Relaxed structures: Al0.875Ga0.125As/In0.625Ga0.375P on GaAs(001)

Each layer is strained to the substrate's lattice, and an alloy is one quasirandom cell.

A superlattice of the two layers (Al21As24Ga10In17P24), relaxed in r2SCAN:
96
Lattice="7.9917 0 0 0 7.9917 0 0 0 34.3939" pbc="T T T"
Al 0.012 0 0.754
Al 3.989 0 0.788
Al 0.012 3.996 0.777
Ga 3.988 3.996 0.808
As 1.991 0 2.19
As 6.005 0 2.172
As 1.989 3.995 2.212
As 6.007 3.996 2.193
Al 1.997 1.994 3.604
Al 5.998 1.994 3.59
Al 1.997 5.998 3.602
Al 5.998 5.998 3.59
As 4.002 1.995 5.005
As 7.989 1.997 5.01
As 4 5.997 5.003
As 7.99 5.995 5.008
Al 0 3.998 6.414
Al 3.998 3.998 6.412
Al 0 7.99 6.417
Al 3.998 7.99 6.414
As 2 0 7.821
As 5.994 0.004 7.822
As 1.998 3.995 7.821
As 5.996 3.993 7.823
Al 1.996 1.997 9.231
Al 5.997 1.998 9.235
Al 1.995 5.994 9.226
Ga 5.996 5.995 9.232
As 0.001 1.989 10.646
As 3.996 1.993 10.632
As 0.004 6.002 10.647
As 3.993 5.999 10.633
Al 4 0.001 12.047
Ga 3.998 3.996 12.033
Al 7.989 3.995 12.038
Al 7.99 0 12.073
As 1.998 3.997 13.441
As 5.993 3.996 13.447
As 5.977 0 13.478
As 2.018 7.99 13.471
Al 2.019 2.012 14.865
Al 5.973 2.013 14.873
Al 2.019 5.979 14.866
Al 5.973 5.979 14.873
As 0.005 1.997 16.214
As 0.005 5.994 16.214
As 3.991 2.083 16.3
As 3.991 5.909 16.3
In 0.009 3.996 17.848
Ga 3.99 3.996 17.815
In 0.006 0 17.853
In 3.987 0 17.852
P 5.876 3.996 19.217
P 2.118 3.996 19.253
P 1.997 0 19.389
P 5.992 0 19.357
In 5.953 2.041 20.81
In 5.953 5.95 20.81
In 2.043 2.04 20.856
In 2.043 5.952 20.856
P 7.969 2.112 22.307
P 7.968 5.88 22.307
P 4.025 1.998 22.427
P 4.025 5.993 22.427
Ga 4.04 0 23.729
In 7.946 0 23.707
Ga 4.027 3.996 23.717
Ga 7.946 3.996 23.705
P 1.99 3.996 24.925
P 2.103 0 25.033
P 5.984 3.996 25.1
P 5.885 0 25.21
In 2.033 2.037 26.486
Ga 5.952 2.035 26.484
In 2.033 5.955 26.486
Ga 5.952 5.957 26.483
P 7.888 2 27.822
P 7.888 5.992 27.822
P 4.096 2.111 27.949
P 4.096 5.881 27.949
In 4.036 0 29.35
In 7.947 0 29.342
In 7.96 3.996 29.349
Ga 4.049 3.996 29.37
P 2.101 3.996 30.724
P 1.994 0 30.817
P 5.906 3.996 30.816
P 5.994 0 30.91
In 2.02 2.024 32.312
In 2.02 5.968 32.312
In 5.979 2.024 32.375
In 5.979 5.968 32.376
P 0.021 2.016 33.869
P 3.98 2.004 33.906
P 0.021 5.976 33.869
P 3.98 5.988 33.907
